Relaxed point defects in NbV3O10 (P-4m2)

Each is one defect in a periodic cell, named by the atoms that it adds and removes. Nearby atoms may have rearranged, and its site needn't be the most stable one. Unless it was free, the lattice is the bulk crystal's, which may come from another functional.

Si in place of one V atom (Nb6O60SiV17, charge +1), loosely relaxed in r2SCAN+rVV10:
84
Lattice="6.6065 -6.6065 4.109 -6.6065 -6.6065 -4.109 6.6065 0 -8.218" pbc="T T T"
Nb -0.005 -6.53 -11.849
O -1.155 -6.441 -9.877
O 3.147 -4.657 -9.235
O 1.474 -6.59 -9.052
O 3.245 -8.487 -8.992
V 3.278 -6.595 -8.863
Nb -0.208 -6.498 -8.195
V 3.27 -3.272 -8.25
V 3.209 -9.979 -8.126
V 6.513 -9.913 -7.761
V 6.617 -3.322 -7.671
O -2.277 -6.719 -7.616
O -0.038 -8.365 -7.528
O 6.461 -8.134 -7.362
O -0.136 -4.828 -7.446
O 4.759 -3.356 -7.392
O 4.779 -10.156 -7.348
O 3.551 -6.502 -7.255
O 6.58 -5.119 -7.172
O 1.887 -3.177 -7.219
O 1.886 -10.087 -7.061
O 7.136 -11.386 -7.014
O 6.767 -1.695 -6.991
O 1.323 -6.613 -5.737
O 3.264 -8.524 -5.291
O 3.697 -1.937 -5.262
O -0.065 -9.583 -5.151
O -0.044 -3.391 -5.246
O 9.978 -8.406 -5.07
O 8.029 -6.699 -5.092
O 3.281 -4.777 -5.128
O 3.643 -11.288 -5.046
V 3.036 -6.71 -5.047
O 9.755 -4.751 -5.034
O 6.614 -9.216 -4.9
O -5.219 -6.647 -4.883
O -3.332 -4.867 -4.933
O -1.496 -6.659 -4.818
O 4.951 -6.677 -4.821
V 9.834 -6.612 -4.682
O 11.743 -6.438 -4.724
O 6.612 -4.288 -4.558
V -3.387 -6.684 -4.521
V 3.368 -9.888 -4.179
V 3.382 -3.336 -4.226
Nb 0.214 -6.616 -4.111
Nb 6.547 -6.31 -4.023
V -0.007 -3.224 -3.639
V 0.037 -9.851 -3.521
O 2.483 -6.757 -3.506
O 1.932 -3.106 -3.399
O 1.835 -10.088 -3.33
V 6.616 -9.535 -3.329
O -1.806 -3.392 -3.236
O -1.859 -9.829 -3.089
O 4.678 -9.576 -3.106
O 0.244 -5.045 -3.142
V 6.514 -3.443 -3.071
O 9.742 -6.599 -3.04
O 4.663 -3.462 -3.047
O 0.113 -8.135 -2.947
O -3.474 -6.743 -2.914
O 6.741 -7.779 -2.648
O 6.54 -5.287 -2.285
O -1.59 -6.478 -1.274
O -0.007 -10.124 -1.149
O 4.676 -7.122 -1.133
O 0.091 -3.239 -1.061
O 1.522 -6.553 -1.009
V 10.216 -6.733 -0.926
O 3.488 -4.77 -0.879
O 3.256 -1.848 -0.929
O 8.527 -6.644 -0.671
Nb 6.538 -6.596 -0.621
O 2.801 -8.739 -0.533
V 3.232 -6.485 -0.412
Nb -0.113 -6.557 -0.117
Si 3.472 -10.161 0.032
V 3.347 -3.288 0.055
O 6.372 -5.152 0.495
O 6.576 -8.044 0.65
O 2.067 -9.489 0.656
O 1.936 -3.457 0.961
O 3.336 -6.526 1.209

Si in place of one V atom (Nb6O60SiV17, charge +3), loosely relaxed in r2SCAN+rVV10:
84
Lattice="6.6065 -6.6065 4.109 -6.6065 -6.6065 -4.109 6.6065 0 -8.218" pbc="T T T"
Nb 0.024 -6.453 -12.057
O 1.535 -6.637 -9.503
O 3.251 -8.489 -9.275
O 3.391 -4.772 -9.304
O -1.566 -6.653 -9.198
O 5.168 -6.782 -9.095
V 3.33 -6.589 -8.917
V 3.252 -9.911 -8.326
Nb 0.07 -6.589 -8.307
V 3.339 -3.302 -8.348
Nb 6.631 -6.755 -7.953
V 6.532 -3.306 -7.591
O 1.913 -3.306 -7.484
O 1.873 -9.91 -7.335
O 4.704 -9.915 -7.348
O 3.142 -6.587 -7.32
O 4.682 -3.297 -7.268
O 0.112 -8.1 -7.24
O -3.434 -6.67 -7.201
O 0.165 -5.078 -7.186
O 6.55 -5.095 -7.118
O 6.564 -1.512 -7.13
Si 6.222 -9.915 -6.755
O 6.51 -8.241 -6.76
O 6.497 -11.593 -6.726
O -1.481 -6.604 -5.424
O 8.134 -6.581 -5.397
O -0.082 -9.909 -5.214
O 9.993 -8.44 -5.198
O 9.853 -4.726 -5.17
O 0.125 -3.308 -5.174
O 1.465 -6.725 -5.138
O 5.048 -6.59 -5.087
O 3.218 -4.74 -5.098
O 6.554 -3.295 -5.136
O 3.196 -1.872 -5.099
O 3.375 -11.312 -4.986
O 6.345 -9.897 -5.048
O 3.363 -8.515 -4.99
O 11.772 -6.432 -4.978
O -5.077 -6.39 -4.918
V -3.226 -6.654 -4.826
V 9.932 -6.622 -4.81
V 3.24 -6.577 -4.698
Nb 6.68 -6.625 -4.188
V 3.286 -3.304 -4.159
Nb -0.099 -6.641 -4.137
V 3.271 -9.911 -4.039
V -0.083 -9.911 -3.604
V 0.101 -3.307 -3.544
V 6.569 -3.297 -3.53
V 6.483 -9.905 -3.346
O -1.827 -3.302 -3.299
O -1.968 -9.905 -3.23
O 1.767 -9.916 -3.223
O -2.933 -6.597 -3.236
O 9.738 -6.625 -3.213
O 4.725 -3.292 -3.207
O 6.785 -8.132 -3.059
O 3.176 -6.548 -3.094
O -0.024 -5.094 -3.101
O 6.708 -5.102 -3.136
O 1.888 -3.312 -3.131
O 4.767 -9.901 -2.997
O -0.131 -8.171 -3.048
O 5.127 -6.621 -1.314
O 3.358 -11.329 -1.137
O 3.343 -8.491 -1.126
O 8.068 -6.479 -1.027
O 3.206 -4.758 -1.002
O -0.052 -3.311 -0.98
O 3.19 -1.846 -0.999
O 1.531 -6.802 -0.813
V 3.382 -6.558 -0.715
V 9.842 -6.637 -0.587
V 3.45 -9.912 -0.22
O 0.752 -9.932 0.024
Nb 6.506 -6.577 -0.026
V 3.205 -3.303 -0.035
O 1.907 -9.931 0.827
O 3.673 -6.613 0.875
O 6.591 -8.125 1.008
O 1.83 -3.31 0.958
O 6.465 -5.045 1.061

Si in place of one V atom (Nb6O60SiV17, atomic moments summing to 0.8 μB), loosely relaxed in r2SCAN+rVV10:
84
Lattice="6.6065 -6.6065 4.109 -6.6065 -6.6065 -4.109 6.6065 0 -8.218" pbc="T T T"
O 3.226 -8.456 -9.26
O -1.502 -6.599 -9.282
O 1.484 -6.547 -9.323
O 3.299 -4.735 -9.167
V 3.304 -6.611 -8.875
V 3.3 -9.912 -8.322
Nb 0.017 -6.592 -8.198
V 3.299 -3.301 -8.208
Nb 6.603 -13.132 -8.136
Nb 6.602 -6.681 -8.132
Si 6.599 -9.92 -7.579
V 6.581 -3.308 -7.575
O 4.848 -9.921 -7.538
O 1.953 -9.906 -7.286
O 3.291 -6.643 -7.264
O -3.319 -6.626 -7.232
O 1.887 -3.291 -7.245
O 4.726 -3.305 -7.242
O 6.602 -11.552 -7.114
O 6.599 -8.282 -7.143
O 0.081 -8.121 -7.127
O 0.015 -5.094 -7.088
O 6.584 -5.125 -7.123
O 6.587 -1.486 -7.148
O -1.499 -6.663 -5.22
O 8.093 -6.672 -5.218
O 1.528 -6.585 -5.191
O 5.103 -6.618 -5.173
O 9.817 -4.75 -5.153
O 9.924 -8.475 -5.068
O -5.106 -6.578 -5.13
O -0.037 -3.281 -5.075
O 6.607 -3.297 -5.07
O 3.3 -11.342 -5.034
O -0.01 -9.881 -5.027
O 6.585 -9.906 -5.026
O 3.307 -8.487 -5.041
O 3.336 -4.726 -5.047
O 3.346 -1.893 -5.048
V -3.296 -6.598 -4.76
V 9.911 -6.608 -4.77
V 3.307 -6.615 -4.736
V 3.289 -9.911 -4.075
Nb 0 -6.607 -4.12
Nb 6.624 -6.611 -4.092
V 3.312 -3.306 -4.086
V -0.036 -3.297 -3.461
V 6.604 -3.299 -3.458
V -0.028 -9.902 -3.417
V 6.585 -9.905 -3.418
O 9.897 -6.577 -3.158
O -1.94 -3.306 -3.172
O 1.85 -3.301 -3.17
O -1.878 -9.913 -3.096
O 1.874 -9.906 -3.103
O 4.724 -9.91 -3.119
O 3.285 -6.598 -3.123
O -3.26 -6.549 -3.148
O 4.767 -3.307 -3.123
O 0.018 -8.089 -3.005
O 6.613 -8.108 -2.984
O -0.048 -5.092 -3.039
O 6.693 -5.085 -3.015
O 8.139 -6.656 -1.085
O 5.106 -6.561 -1.117
O 3.366 -11.346 -1.033
O -0.002 -9.947 -1.047
O 3.352 -8.473 -1.028
O -1.49 -6.632 -1.034
O 1.496 -6.609 -1.019
O -0.033 -3.321 -0.967
O 3.306 -4.728 -0.932
O 3.294 -1.879 -0.926
V 3.309 -6.624 -0.655
V 9.915 -6.604 -0.626
V 3.286 -9.914 -0.084
Nb 6.607 -6.627 -0.02
V 3.294 -3.307 0.025
O 1.749 -9.919 0.709
O 1.844 -3.31 0.945
O 3.347 -6.664 0.957
O 6.553 -8.12 1.101
O 6.632 -5.123 1.055
O 5.114 -6.546 3.071

Si in place of one V atom (Nb6O60SiV17, charge +2, atomic moments summing to 0.9 μB), loosely relaxed in r2SCAN+rVV10:
84
Lattice="6.6065 -6.6065 4.109 -6.6065 -6.6065 -4.109 6.6065 0 -8.218" pbc="T T T"
O 1.52 -6.61 -9.47
O 3.243 -8.498 -9.286
O 3.427 -4.767 -9.299
O -1.568 -6.637 -9.231
V 3.312 -6.582 -8.934
V 3.242 -9.913 -8.353
Nb 0.052 -6.579 -8.3
V 3.347 -3.302 -8.343
Nb 6.593 -13.07 -7.961
Nb 6.592 -6.747 -7.969
V 6.507 -3.308 -7.576
O 1.899 -3.307 -7.514
O 4.692 -9.923 -7.385
O 1.867 -9.913 -7.308
O 3.164 -6.595 -7.331
O 0.032 -8.092 -7.24
O -3.434 -6.664 -7.212
O 0.127 -5.079 -7.167
O 4.664 -3.295 -7.232
O 6.531 -5.095 -7.105
O 6.551 -1.516 -7.117
O 6.47 -11.575 -6.781
O 6.474 -8.259 -6.82
Si 6.172 -9.916 -6.735
O -1.489 -6.585 -5.355
O 8.115 -6.609 -5.362
O -0.082 -9.906 -5.22
O 10.027 -8.443 -5.192
O 1.472 -6.763 -5.168
O 9.841 -4.719 -5.183
O 0.203 -3.309 -5.176
O 6.318 -9.894 -5.057
O 5.048 -6.614 -5.114
O 3.207 -4.759 -5.106
O 6.637 -3.296 -5.144
O 3.174 -1.854 -5.107
O 3.396 -11.3 -4.989
O 3.378 -8.527 -4.994
O -5.106 -6.389 -4.92
V -3.258 -6.661 -4.802
V 9.912 -6.629 -4.824
V 3.243 -6.574 -4.712
Nb 6.661 -6.633 -4.175
V 3.308 -3.303 -4.172
Nb -0.074 -6.646 -4.133
V 3.279 -9.912 -4.036
V -0.082 -9.91 -3.61
V 0.165 -3.307 -3.546
V 6.658 -3.298 -3.536
V 6.487 -9.903 -3.345
O -1.759 -3.296 -3.341
O 4.728 -3.287 -3.258
O -1.969 -9.9 -3.24
O 1.767 -9.92 -3.23
O -3.018 -6.608 -3.205
O 9.753 -6.616 -3.222
O 3.175 -6.555 -3.104
O 0.043 -5.099 -3.099
O 6.618 -5.108 -3.132
O 1.934 -3.316 -3.105
O 4.776 -9.898 -2.983
O -0.122 -8.173 -3.039
O 6.753 -8.13 -3.036
O 5.119 -6.646 -1.247
O 3.342 -11.325 -1.119
O 3.323 -8.495 -1.112
O 8.075 -6.432 -1.056
O 3.22 -4.768 -1.013
O -0.093 -3.312 -0.966
O 3.197 -1.837 -1.011
O -1.443 -6.773 -0.924
O 1.503 -6.801 -0.812
V 3.353 -6.551 -0.691
V 9.845 -6.642 -0.602
V 3.498 -9.911 -0.227
V 3.212 -3.303 -0.051
Nb 6.53 -6.57 -0.021
O 0.882 -9.929 0.129
O 1.979 -9.929 0.93
O 3.592 -6.604 0.906
O 1.832 -3.314 0.917
O 6.666 -8.119 1.009
O 6.466 -5.041 1.067
O 5.159 -6.437 3.201

One interstitial H atom (HNb6O60V18, charge +1), loosely relaxed in r2SCAN+rVV10:
85
Lattice="6.6065 -6.6065 4.109 -6.6065 -6.6065 -4.109 6.6065 0 -8.218" pbc="T T T"
O 1.469 -6.529 -9.481
O 3.164 -4.641 -9.256
O 3.228 -8.427 -9.167
O -1.553 -6.761 -9.106
O 5.045 -6.504 -9.071
V 3.213 -6.601 -8.876
V 3.259 -9.887 -8.228
Nb 0.053 -6.573 -8.222
V 3.326 -3.286 -8.193
V 6.629 -3.374 -7.569
V 6.474 -9.971 -7.516
O 1.903 -10.006 -7.26
O -3.564 -6.604 -7.258
O 3.013 -6.532 -7.278
O 4.759 -3.47 -7.267
O 4.697 -9.78 -7.231
O 6.85 -8.189 -7.249
O 0.262 -8.085 -7.163
O 1.854 -3.2 -7.246
O 6.518 -1.557 -7.229
O 6.777 -5.145 -7.05
O -0.006 -5.043 -7.145
O 6.422 -11.732 -6.997
H 8.851 -10.722 -6.367
O -1.459 -6.73 -5.356
O 5.123 -6.606 -5.357
O 3.311 -11.373 -5.068
O 6.634 -9.863 -5.084
O -0.005 -9.74 -5.083
O 3.272 -8.453 -5.079
O 3.409 -4.708 -5.064
O 9.935 -4.709 -5.084
O 6.578 -3.287 -5.062
O 0.09 -3.167 -5.073
O 3.212 -1.924 -5.078
O 10.002 -8.479 -5.011
O 8.163 -6.657 -4.993
O -5.066 -6.471 -4.982
O 1.534 -6.489 -4.969
V -3.207 -6.557 -4.783
V 3.373 -6.645 -4.749
V 9.99 -6.546 -4.74
V 3.291 -9.908 -4.11
Nb -0.073 -6.625 -4.078
Nb 6.541 -6.561 -4.107
Nb 13.152 -6.581 -4.083
V 3.311 -3.308 -4.121
V -0.005 -9.865 -3.476
V 6.661 -9.862 -3.464
V 0.097 -3.282 -3.464
V 6.533 -3.257 -3.45
O -1.896 -3.082 -3.278
O 1.867 -9.894 -3.153
O 4.681 -9.911 -3.165
O -3.021 -6.557 -3.176
O -1.881 -9.89 -3.148
O 3.568 -6.618 -3.148
O 10.171 -6.544 -3.138
O -0.285 -5.056 -3.117
O 1.872 -3.476 -3.13
O 4.752 -3.126 -3.131
O 6.429 -8.081 -3.047
O 6.513 -5.055 -3
O -0.047 -8.11 -2.915
O 0.155 -1.522 -2.911
O 1.465 -6.464 -1.269
O 8.078 -6.672 -1.224
O 3.456 -11.332 -1.036
O 3.027 -8.478 -0.962
O 3.389 -4.714 -0.988
O 0.023 -3.467 -0.96
O 3.248 -1.847 -0.959
O -0.03 -10.111 -0.9
O 5.032 -6.808 -0.897
V 3.224 -6.514 -0.67
V 9.824 -6.573 -0.645
V 3.329 -9.884 -0.083
Nb 6.644 -6.682 0.006
Nb 0.086 -6.599 0.002
V 3.31 -3.264 -0.008
O 3.031 -6.541 0.932
O 6.634 -5.085 0.942
O 1.924 -10.199 1.046
O 1.898 -3.269 0.963
O 5.125 -6.57 2.884

One V vacancy (Nb6O60V17, net moment 1 μB), relaxed in r2SCAN+rVV10:
83
Lattice="-6.6065 6.6065 -4.109 6.6065 6.6065 -4.109 0 -19.8194 0" pbc="T T T"
O 0.028 11.043 -8.087
O -0.091 2.007 -7.667
Nb 0.076 -0.046 -7.584
V -0.124 9.376 -7.48
O 0.442 -1.996 -7.419
V 0.001 3.668 -7.428
O -0.023 -6.263 -6.903
O -0.124 5.421 -6.648
O 0.148 7.787 -6.637
O -1.166 -0.046 -5.821
O 1.248 0.1 -5.849
O 0.178 -9.586 -5.474
O 3.061 -2.224 -5.488
O -1.967 6.923 -5.37
O -1.842 -6.876 -5.269
O -3.111 1.739 -5.272
O -0.042 3.256 -5.314
O 1.79 6.222 -5.281
O 1.873 -6.368 -5.234
O -3.13 -1.947 -5.115
V 3.093 0.147 -5.062
O 3.046 -11.362 -4.987
O 3.372 -8.549 -4.962
V -2.875 -0.164 -5.034
O 3.128 1.913 -5.021
O -3.468 4.56 -5.049
O -4.916 6.96 -5.028
Nb 0.013 -6.357 -4.889
O -0.022 -2.293 -4.852
Nb -0.053 6.709 -4.836
O -5.137 -6.488 -4.696
O -3.302 -4.691 -4.675
O 4.74 -0.156 -4.656
O 3.695 4.656 -4.662
O 5.257 -6.78 -4.619
O 3.686 -4.769 -4.628
O -4.774 -0.051 -4.576
V -3.334 6.273 -4.573
O -3.62 -8.514 -4.454
V 3.414 -6.833 -4.548
V -3.346 -6.695 -4.476
V 3.259 6.72 -4.529
Nb 0.112 -0.132 -4.173
V -3.298 3.04 -4.2
Nb -6.532 -0.112 -4.119
V 3.222 -9.987 -3.953
O -0.18 -4.83 -3.953
V 3.287 -3.298 -4.041
O 0.113 -11.647 -3.868
V -3.259 -3.22 -3.912
V 3.283 3.273 -3.893
V 0.122 -9.552 -3.842
O 2.214 -0.316 -3.706
V -0.088 3.459 -3.72
O 0.124 -7.745 -3.604
O -2.08 -0.134 -3.602
O -0.228 5.208 -3.621
V -0.001 -2.985 -3.402
O 0.122 1.473 -3.431
O -3.945 -10.875 -3.269
O -4.683 2.849 -3.311
O -1.832 3.149 -3.262
O 4.631 -2.801 -3.164
O 1.75 3.454 -3.152
O -1.486 -9.783 -3.126
V -3.219 -9.49 -3.073
O 1.772 -3.352 -3.129
O -3.035 -13.537 -3.006
O 3.024 -13.114 -2.955
O 4.473 -10.184 -3.002
O 1.686 -9.802 -3.047
O 3.143 -6.844 -2.952
O -1.811 -3.148 -2.953
O -4.705 -2.942 -3.036
O -3.013 -6.576 -2.86
O 4.711 2.896 -2.934
O 0.092 -1.355 -2.552
O -0.418 -15.983 -1.205
O -1.58 0.264 -0.983
O 0.047 -8.712 -0.678
O -0.182 -4.7 -0.698
Nb 0.021 -0.362 -0.36
O 0.449 -16.197 -0.339
